Relaxed surfaces of RhSe2 (Pnma)

Miller indices refer to the conventional cell with roughly a = 21.1 Å, b = 3.7 Å, c = 6.0 Å. A slab's termination, or an adsorbate's site, needn't be the most stable one. Unless it was free, the lattice is the bulk crystal's, which may come from another functional.

A (101) slab (16 Rh and 32 Se atoms), relaxed in r2SCAN:
48
Lattice="3.7287 0 0 0 21.9471 0 0 0 25.019" pbc="T T F"
Se 0.932 21.202 6.983
Se 0.932 7.592 7.187
Rh 2.797 9.204 7.623
Se 0.932 10.814 7.57
Se 0.932 2.99 8.201
Se 2.797 13.788 8.272
Rh 2.797 20.481 8.364
Se 0.932 16.911 8.582
Rh 2.797 4.549 8.767
Se 0.932 6.161 9.192
Rh 0.932 12.532 9.433
Se 0.932 19.232 9.43
Rh 2.797 15.82 9.803
Se 2.797 9.051 9.933
Se 2.797 0.229 10.01
Rh 0.932 1.783 10.453
Se 2.797 11.468 10.649
Se 2.797 3.396 10.863
Se 0.932 14.54 10.87
Rh 0.932 7.92 11.071
Se 2.797 17.362 11.694
Rh 0.932 19.012 11.885
Se 2.797 6.625 12.12
Se 2.797 20.642 12.108
Se 0.932 1.56 12.899
Se 0.932 9.49 12.911
Rh 2.797 11.119 13.134
Se 0.932 12.77 13.325
Rh 2.797 0.265 13.948
Se 2.797 15.592 14.149
Se 0.932 4.789 14.156
Se 0.932 18.664 14.369
Rh 2.797 6.401 14.566
Se 0.932 7.955 15.009
Se 0.932 21.081 15.086
Rh 0.932 14.312 15.216
Se 2.797 10.9 15.589
Rh 2.797 17.6 15.586
Se 2.797 2.024 15.827
Rh 0.932 3.636 16.252
Se 2.797 13.221 16.437
Rh 0.932 9.651 16.655
Se 0.932 16.344 16.747
Se 2.797 5.195 16.818
Se 2.797 19.318 17.449
Rh 0.932 20.928 17.396
Se 2.797 0.593 17.832
Se 2.797 8.93 18.036

A (001) slab (16 Rh and 32 Se atoms), relaxed in r2SCAN:
48
Lattice="3.7287 0 0 0 21.1127 0 0 0 26.0108" pbc="T T F"
Se 2.797 10.459 7.188
Se 2.797 5.735 7.341
Se 0.932 18.044 7.872
Rh 0.932 9.077 8.086
Rh 0.932 4.305 8.199
Se 0.932 13.507 8.246
Se 2.797 2.746 8.584
Se 2.797 7.64 8.886
Rh 2.797 16.979 9.01
Rh 2.797 12.128 9.152
Se 0.932 15.491 9.699
Se 0.932 10.655 9.879
Se 0.932 0.06 9.968
Se 0.932 5.071 10.387
Rh 2.797 1.561 10.814
Se 2.797 18.156 11.059
Rh 2.797 6.498 11.165
Se 2.797 13.049 11.388
Se 0.932 2.929 11.733
Se 0.932 8.021 11.839
Rh 0.932 19.539 11.885
Rh 0.932 14.588 11.986
Se 2.797 16.08 12.643
Se 2.797 21.029 12.673
Se 2.797 10.473 13.338
Se 2.797 5.523 13.368
Rh 0.932 4.031 14.024
Rh 0.932 8.983 14.126
Se 0.932 18.578 14.172
Se 0.932 13.486 14.278
Se 2.797 2.493 14.623
Rh 2.797 17.054 14.846
Se 2.797 7.599 14.951
Rh 2.797 12.117 15.197
Se 0.932 15.627 15.623
Se 0.932 10.616 16.043
Se 0.932 0.098 16.132
Se 0.932 4.934 16.312
Rh 2.797 1.572 16.858
Rh 2.797 6.422 17.001
Se 2.797 18.197 17.125
Se 2.797 13.302 17.427
Se 0.932 2.95 17.764
Rh 0.932 14.861 17.812
Rh 0.932 19.634 17.925
Se 0.932 7.487 18.139
Se 2.797 16.291 18.67
Se 2.797 21.015 18.822

A (301) slab (24 Rh and 48 Se atoms), relaxed in r2SCAN:
72
Lattice="3.7287 0 0 0 27.7325 0 0 0 28.312" pbc="T T F"
Se 0.932 26.15 7.592
Se 0.932 23.794 7.667
Se 0.932 9.967 7.998
Rh 2.797 8.367 8.445
Se 2.797 20.711 8.502
Se 0.932 6.703 8.621
Se 0.932 3.507 8.925
Se 0.932 17.653 8.951
Rh 0.932 12.175 9.089
Se 2.797 0.79 9.225
Rh 2.797 23.139 9.231
Rh 2.797 16.146 9.589
Se 0.932 14.53 9.766
Rh 0.932 26.914 9.903
Rh 0.932 19.958 10.049
Se 2.797 25.346 10.324
Se 2.797 11.616 10.405
Rh 2.797 2.989 10.502
Se 0.932 22.343 10.629
Se 2.797 8.482 10.774
Rh 0.932 6.866 11.152
Se 2.797 5.275 11.427
Se 2.797 19.422 11.565
Se 2.797 16.895 11.821
Se 0.932 2.399 11.99
Se 0.932 27.662 12.225
Se 0.932 14.044 12.355
Rh 2.797 12.461 12.719
Se 0.932 10.817 13.109
Se 2.797 24.721 13.055
Rh 0.932 16.354 13.357
Se 0.932 7.689 13.468
Se 0.932 21.737 13.479
Rh 2.797 27.12 13.721
Se 2.797 4.761 13.908
Rh 2.797 20.148 13.991
Rh 0.932 3.171 14.321
Se 0.932 18.557 14.404
Rh 0.932 23.931 14.591
Se 2.797 1.581 14.833
Se 2.797 15.63 14.844
Rh 2.797 6.965 14.955
Se 2.797 12.502 15.203
Se 0.932 26.33 15.256
Rh 0.932 10.858 15.593
Se 2.797 9.275 15.957
Se 2.797 23.39 16.087
Se 2.797 20.92 16.322
Se 0.932 6.424 16.491
Se 0.932 3.897 16.747
Se 0.932 18.043 16.884
Rh 2.797 16.453 17.16
Se 0.932 14.836 17.538
Se 2.797 0.975 17.683
Rh 0.932 20.33 17.81
Se 0.932 11.703 17.907
Se 0.932 25.705 17.988
Rh 2.797 3.361 18.263
Rh 2.797 24.137 18.409
Se 2.797 8.789 18.546
Rh 0.932 7.173 18.723
Rh 0.932 0.179 19.081
Se 0.932 22.528 19.087
Rh 2.797 11.144 19.223
Se 2.797 5.666 19.361
Se 2.797 19.812 19.387
Se 2.797 16.616 19.691
Se 0.932 2.608 19.81
Rh 0.932 14.952 19.867
Se 2.797 13.352 20.314
Se 2.797 27.258 20.644
Se 2.797 24.901 20.72

A (201) slab (16 Rh and 32 Se atoms), relaxed in r2SCAN with the first 14 atoms held:
48
Lattice="3.7287 0 0 0 24.2787 0 0 0 25.5745" pbc="T T F"
Rh 2.797 18.186 10.963
Rh 0.932 14.971 11.764
Rh 0.932 21.799 12.229
Se 2.797 23.424 12.155
Se 0.932 2.068 12.382
Se 0.932 17.377 12.451
Se 2.797 20.148 12.455
Se 0.932 5.394 12.727
Rh 2.797 7.087 12.794
Se 0.932 8.703 12.872
Se 2.797 11.706 12.898
Se 2.797 14.21 13.192
Rh 2.797 1.028 13.684
Rh 0.932 10.81 14.255
Se 0.932 22.942 7.05
Se 0.932 2.404 7.461
Rh 2.797 4.076 7.698
Se 0.932 5.727 7.653
Rh 2.797 22.475 8.537
Rh 0.932 7.616 9.224
Se 0.932 18.933 9.515
Se 2.797 0.198 9.811
Se 0.932 21.435 9.815
Rh 0.932 1.823 9.933
Se 2.797 3.487 9.956
Se 0.932 12.913 10.325
Se 2.797 15.789 10.25
Se 2.797 6.741 10.36
Se 0.932 9.683 10.508
Rh 2.797 11.331 10.589
Se 0.932 21.985 14.785
Se 0.932 0.194 15.018
Se 2.797 3.189 15.083
Rh 0.932 4.862 15.075
Se 2.797 6.506 15.267
Se 0.932 16.052 15.315
Se 2.797 18.979 15.34
Rh 2.797 14.451 15.582
Se 2.797 10.053 15.714
Se 0.932 12.72 15.944
Rh 2.797 21.263 16.233
Rh 0.932 18.049 16.676
Rh 0.932 0.603 17.295
Se 2.797 2.28 17.36
Se 0.932 20.359 17.683
Se 2.797 23.331 17.685
Se 2.797 14.87 17.965
Se 2.797 17.224 18.166
